Relaxed point defects in Dy5Pd2Tl (I4/mcm)

Each is one defect in a periodic cell, named by the atoms that it adds and removes. Nearby atoms may have rearranged, and its site needn't be the most stable one. Unless it was free, the lattice is the bulk crystal's, which may come from another functional.

One interstitial H atom (Dy10HPd4Tl2, net moment 0.5 μB), relaxed in r2SCAN with the lattice free:
17
Lattice="-7.8019 0 0 -7.8019 -7.8019 0 19.5047 19.5047 6.7158" pbc="T T T"
Pd -10.649 -6.766 0.023
Dy -11.697 -3.914 0.006
Pd -4.944 -1.061 0.023
Dy -7.796 -0.013 0.006
Dy -2.657 -1.251 1.922
Dy -5.133 1.225 1.922
Dy -1.21 2.673 1.87
Dy 1.221 5.104 1.87
Tl -3.895 3.888 3.364
Tl 0.006 7.789 3.364
H 3.907 7.789 3.364
Dy 2.669 6.551 4.806
Dy 5.144 9.027 4.806
Dy 9.023 10.475 4.857
Dy 6.592 12.906 4.857
Pd 12.757 14.543 6.704
Pd 10.66 16.64 6.704
